Relaxed surfaces of ScTaHf6Ge16 (P1)

Miller indices refer to the conventional cell with roughly a = 5.3 Å, b = 15.2 Å, c = 5.3 Å, alpha = 90.0°, beta = 90.0°, gamma = 79.9°. A slab's termination, or an adsorbate's site, needn't be the most stable one. Unless it was free, the lattice is the bulk crystal's, which may come from another functional.

A (1-10) slab (32 Ge, 12 Hf, 2 Sc and 2 Ta atoms), relaxed in RPBE with the first 24 atoms held:
48
Lattice="5.4256 0 0 -0.0142 17.0913 0 0 0 22.4972" pbc="T T F"
Ge 1.351 4.436 9.892
Hf -0.003 7.294 9.885
Ge 2.701 12.97 9.887
Hf 4.051 15.803 9.911
Ge 1.345 9.87 10.037
Ge 4.07 9.867 10.039
Ge 2.71 1.292 10.051
Ge 5.423 1.29 10.057
Hf 4.061 3.867 10.2
Ge 2.709 6.702 10.206
Ta -0.008 12.351 10.229
Ge 1.336 15.229 10.221
Ge 4.064 5.723 12.278
Hf 2.703 8.589 12.268
Ge -0.003 14.267 12.28
Sc 1.33 17.07 12.315
Ge 2.702 2.579 12.437
Ge 5.416 2.587 12.438
Ge 1.344 11.154 12.412
Ge 4.07 11.156 12.41
Hf 1.354 5.158 12.584
Ge 5.417 7.992 12.59
Hf 2.713 13.69 12.578
Ge 4.05 16.522 12.608
Ge 4.034 3.242 7.286
Ge 0.048 11.687 7.408
Ge 1.386 8.576 7.544
Ge 4.052 8.554 7.535
Ge 0.015 0.096 7.644
Ge 2.688 0.103 7.621
Ge 0.056 5.347 7.553
Hf 2.765 5.917 7.711
Ge 4.037 13.78 7.713
Sc 1.308 14.469 7.668
Hf 1.338 2.65 7.9
Hf 2.74 11.131 7.915
Hf 4.043 1.232 14.597
Hf 0.012 9.867 14.565
Ta 0.055 15.062 14.676
Hf 3.997 6.545 14.754
Ge 5.377 3.838 14.89
Ge 2.724 3.853 14.893
Ge 1.286 7.148 14.918
Ge 4.117 12.509 14.929
Ge 2.776 15.539 14.937
Ge 1.32 12.551 14.964
Ge 1.284 0.518 15.239
Ge 2.753 9.241 15.165

A (1-10) slab (32 Ge, 12 Hf, 2 Sc and 2 Ta atoms), relaxed in RPBE with the first 24 atoms held:
48
Lattice="5.4256 0 0 -0.0142 17.0913 0 0 0 22.4972" pbc="T T F"
Ge 1.284 0.518 6.009
Ge 2.753 9.241 6.083
Ge 1.286 7.148 6.329
Ge 4.117 12.509 6.318
Ge 1.32 12.551 6.283
Ge 2.776 15.539 6.31
Ge 5.377 3.838 6.357
Ge 2.724 3.853 6.354
Hf 3.997 6.545 6.493
Ta 0.055 15.062 6.571
Hf 4.043 1.232 6.65
Hf 0.012 9.867 6.682
Ge 4.05 16.522 8.639
Hf 1.354 5.158 8.663
Ge 5.417 7.992 8.657
Hf 2.713 13.69 8.669
Ge 2.702 2.579 8.81
Ge 5.416 2.587 8.809
Ge 1.344 11.154 8.835
Ge 4.07 11.156 8.837
Sc 1.33 17.07 8.932
Ge 4.064 5.723 8.97
Hf 2.703 8.589 8.979
Ge -0.003 14.267 8.967
Ge 2.727 6.805 11.029
Ta 5.375 12.39 11.048
Ge 1.329 15.289 11.031
Hf 4.097 3.899 11.103
Ge 2.696 1.29 11.271
Ge 5.414 1.298 11.286
Ge 1.35 4.573 11.346
Ge 1.336 9.847 11.264
Ge 4.075 9.853 11.276
Ge 2.695 13.023 11.316
Hf 0.007 7.283 11.356
Hf 4.045 15.795 11.386
Hf 1.346 2.719 13.339
Hf 2.728 11.182 13.319
Hf 2.767 5.955 13.523
Ge 4.027 13.801 13.535
Sc 1.302 14.488 13.576
Ge 0.021 0.119 13.678
Ge 2.693 0.138 13.692
Ge 0.056 5.399 13.709
Ge 1.385 8.597 13.746
Ge 4.06 8.573 13.754
Ge 0.031 11.715 13.856
Ge 4.045 3.29 13.997

A (1-10) slab with H added as an adsorbate (32 Ge, 1 H, 12 Hf, 2 Sc and 2 Ta atoms), relaxed in RPBE with the first 24 atoms held:
49
Lattice="5.4256 0 0 -0.0142 17.0913 0 0 0 22.4972" pbc="T T F"
Ge 1.284 0.518 6.009
Ge 2.753 9.241 6.083
Ge 1.286 7.148 6.329
Ge 4.117 12.509 6.318
Ge 1.32 12.551 6.283
Ge 2.776 15.539 6.31
Ge 5.377 3.838 6.357
Ge 2.724 3.853 6.354
Hf 3.997 6.545 6.493
Ta 0.055 15.062 6.571
Hf 4.043 1.232 6.65
Hf 0.012 9.867 6.682
Ge 4.05 16.522 8.639
Hf 1.354 5.158 8.663
Ge 5.417 7.992 8.657
Hf 2.713 13.69 8.669
Ge 2.702 2.579 8.81
Ge 5.416 2.587 8.809
Ge 1.344 11.154 8.835
Ge 4.07 11.156 8.837
Sc 1.33 17.07 8.932
Ge 4.064 5.723 8.97
Hf 2.703 8.589 8.979
Ge -0.003 14.267 8.967
Ge 2.708 6.801 11.028
Ta 5.382 12.39 11.048
Ge 1.333 15.272 11.023
Hf 4.083 3.895 11.113
Ge 2.7 1.278 11.234
Ge 5.415 1.288 11.346
Ge 1.342 4.551 11.346
Hf 5.417 7.286 11.323
Ge 1.333 9.845 11.265
Ge 4.078 9.846 11.281
Ge 2.705 13.026 11.321
Hf 4.051 15.789 11.366
Hf 2.737 11.181 13.319
Hf 1.584 2.764 13.387
Hf 2.652 5.979 13.543
Ge 4.038 13.816 13.544
Ge 2.72 0.107 13.645
Ge 5.352 5.406 13.628
Sc 1.315 14.465 13.571
Ge 1.379 8.612 13.749
Ge 0.039 0.071 13.781
Ge 4.062 8.566 13.768
Ge 4.265 2.958 13.896
Ge 0.033 11.724 13.861
H 2.352 4.252 14.529

A (120) slab (32 Ge, 12 Hf, 2 Sc and 2 Ta atoms), relaxed in RPBE with the first 24 atoms held:
48
Lattice="5.4256 0 0 -0.0044 17.0802 0 0 0 22.4843" pbc="T T F"
Hf 1.361 3.86 9.9
Ge 2.715 6.696 9.893
Ta 0.001 12.343 9.866
Ge 4.063 15.211 9.888
Ge 2.713 1.289 10.049
Ge 0.001 1.283 10.05
Ge 1.354 9.861 10.057
Ge 4.08 9.864 10.057
Ge 4.07 4.426 10.205
Hf 0.004 7.288 10.214
Ge 2.711 12.968 10.197
Sc 1.343 15.755 10.186
Hf 4.064 2.571 12.287
Ge -0.002 5.404 12.277
Hf 2.723 11.109 12.271
Ge 1.346 13.923 12.271
Ge 2.701 17.075 12.43
Ge 5.415 17.078 12.438
Ge 1.351 8.569 12.454
Ge 4.077 8.565 12.452
Ge 1.354 3.14 12.594
Hf 2.71 6.001 12.6
Ge 0.007 11.673 12.591
Hf 4.061 14.497 12.582
Ge 5.382 7.931 7.304
Ge 1.385 16.406 7.262
Ge 2.748 2.544 7.578
Ge 5.402 2.571 7.61
Ge 1.417 5.837 7.558
Ge 1.348 11.183 7.568
Ge 4.05 11.172 7.58
Ge 5.368 14.282 7.566
Hf 4.128 5.248 7.73
Hf 2.663 13.776 7.691
Hf 2.693 8.541 7.924
Hf 4.084 17.035 7.906
Ta 5.393 9.815 14.446
Hf 1.378 1.349 14.59
Hf 5.363 4.649 14.776
Ge 4.093 12.378 14.817
Sc 1.376 13.11 14.844
Ge 2.676 15.853 14.822
Ge 2.645 4.064 14.932
Ge 0.006 15.874 14.863
Ge 1.306 7.319 14.97
Ge 4.077 7.327 14.96
Ge 2.651 10.278 15.132
Ge 4.103 1.967 15.21

A (120) slab (32 Ge, 12 Hf, 2 Sc and 2 Ta atoms), relaxed in RPBE with the first 24 atoms held:
48
Lattice="5.4256 0 0 -0.0044 17.0802 0 0 0 22.4843" pbc="T T F"
Ge 1.385 16.406 6.012
Ge 5.382 7.931 6.054
Ge 2.748 2.544 6.328
Ge 1.417 5.837 6.308
Ge 1.348 11.183 6.318
Ge 4.05 11.172 6.33
Ge 5.368 14.282 6.316
Ge 5.402 2.571 6.36
Hf 2.663 13.776 6.441
Hf 4.128 5.248 6.48
Hf 2.693 8.541 6.674
Hf 4.084 17.035 6.656
Hf 1.361 3.86 8.65
Ge 2.715 6.696 8.643
Ta 0.001 12.343 8.616
Ge 4.063 15.211 8.638
Ge 0.001 1.283 8.8
Ge 2.713 1.289 8.799
Ge 1.354 9.861 8.807
Ge 4.08 9.864 8.807
Ge 2.711 12.968 8.947
Sc 1.343 15.755 8.936
Ge 4.07 4.426 8.955
Hf 0.004 7.288 8.964
Ge 5.405 5.514 11.022
Hf 4.043 2.615 11.099
Hf 2.752 11.128 11.075
Ge 1.393 14.017 11.071
Ge 1.355 8.546 11.241
Ge 4.07 8.55 11.243
Ge 0.015 0.006 11.279
Ge 2.73 0.011 11.268
Ge 1.363 3.29 11.347
Hf 2.699 5.999 11.338
Ge 0.02 11.759 11.253
Hf 4.102 14.49 11.358
Ta 5.406 9.882 13.161
Hf 1.384 1.421 13.333
Hf 5.372 4.693 13.523
Ge 4.119 12.408 13.547
Sc 1.396 13.116 13.604
Ge 2.697 15.871 13.642
Ge 2.657 4.121 13.704
Ge 1.313 7.358 13.746
Ge 4.078 7.357 13.738
Ge 0.026 15.896 13.691
Ge 2.668 10.315 13.9
Ge 4.105 2.018 13.996

A (120) slab with H added as an adsorbate (32 Ge, 1 H, 12 Hf, 2 Sc and 2 Ta atoms), relaxed in RPBE with the first 24 atoms held:
49
Lattice="5.4256 0 0 -0.0044 17.0802 0 0 0 22.4843" pbc="T T F"
Ge 1.385 16.406 6.012
Ge 5.382 7.931 6.054
Ge 2.748 2.544 6.328
Ge 1.417 5.837 6.308
Ge 1.348 11.183 6.318
Ge 4.05 11.172 6.33
Ge 5.368 14.282 6.316
Ge 5.402 2.571 6.36
Hf 2.663 13.776 6.441
Hf 4.128 5.248 6.48
Hf 2.693 8.541 6.674
Hf 4.084 17.035 6.656
Hf 1.361 3.86 8.65
Ge 2.715 6.696 8.643
Ta 0.001 12.343 8.616
Ge 4.063 15.211 8.638
Ge 0.001 1.283 8.8
Ge 2.713 1.289 8.799
Ge 1.354 9.861 8.807
Ge 4.08 9.864 8.807
Ge 2.711 12.968 8.947
Sc 1.343 15.755 8.936
Ge 4.07 4.426 8.955
Hf 0.004 7.288 8.964
Ge 5.42 5.512 11.022
Hf 4.052 2.61 11.109
Hf 2.739 11.13 11.075
Ge 1.386 13.996 11.06
Ge 1.346 8.544 11.24
Ge 4.062 8.545 11.248
Ge 0.013 17.072 11.239
Ge 2.73 0.004 11.334
Ge 1.365 3.267 11.343
Hf 2.712 6 11.305
Ge 0.003 11.766 11.262
Hf 4.093 14.492 11.339
Ta 5.39 9.878 13.167
Hf 1.135 1.479 13.381
Hf 0.059 4.722 13.544
Ge 2.785 4.127 13.606
Ge 4.1 12.421 13.556
Sc 1.375 13.104 13.601
Ge 5.408 15.882 13.647
Ge 4.067 7.36 13.749
Ge 1.312 7.37 13.751
Ge 2.668 15.824 13.752
Ge 3.877 1.67 13.899
Ge 2.662 10.326 13.898
H 0.356 2.981 14.514

A (120) slab with H added as an adsorbate (32 Ge, 1 H, 12 Hf, 2 Sc and 2 Ta atoms), relaxed in RPBE with the first 24 atoms held:
49
Lattice="5.4256 0 0 -0.0044 17.0802 0 0 0 22.4843" pbc="T T F"
Ge 4.103 1.967 6.024
Ge 2.651 10.278 6.103
Ge 2.645 4.064 6.303
Ge 1.306 7.319 6.265
Ge 4.077 7.327 6.274
Ge 4.093 12.378 6.418
Sc 1.376 13.11 6.391
Ge 0.006 15.874 6.371
Ge 2.676 15.853 6.412
Hf 5.363 4.649 6.458
Hf 1.378 1.349 6.644
Ta 5.393 9.815 6.789
Ge 1.354 3.14 8.64
Hf 2.71 6.001 8.634
Ge 0.007 11.673 8.644
Hf 4.061 14.497 8.652
Ge 1.351 8.569 8.78
Ge 4.077 8.565 8.782
Ge 2.701 17.075 8.804
Ge 5.415 17.078 8.797
Hf 4.064 2.571 8.948
Ge -0.002 5.404 8.958
Hf 2.723 11.109 8.963
Ge 1.346 13.923 8.964
Ge 4.076 4.314 11.019
Ge 2.64 12.884 11.046
Hf 0.032 7.249 11.087
Sc 1.336 15.761 11.118
Ge 4.048 9.834 11.163
Ge 0.028 1.325 11.311
Ge 2.732 1.324 11.293
Hf 1.362 3.891 11.343
Ge 2.716 6.589 11.325
Ge 1.311 9.897 11.303
Ta 5.341 12.339 11.323
Ge 4.088 15.086 11.328
Hf 2.702 8.501 13.312
Hf 4.104 16.963 13.323
Hf 4.144 5.242 13.481
Ge 4.102 11.076 13.637
Hf 2.726 13.722 13.576
Ge -0.002 14.29 13.625
Ge 2.757 2.527 13.736
Ge 5.424 2.574 13.715
Ge 1.432 5.793 13.682
Ge 1.323 11.189 13.692
Ge 5.417 7.882 14
Ge 1.417 16.385 14.027
H 3.746 12.442 14.776
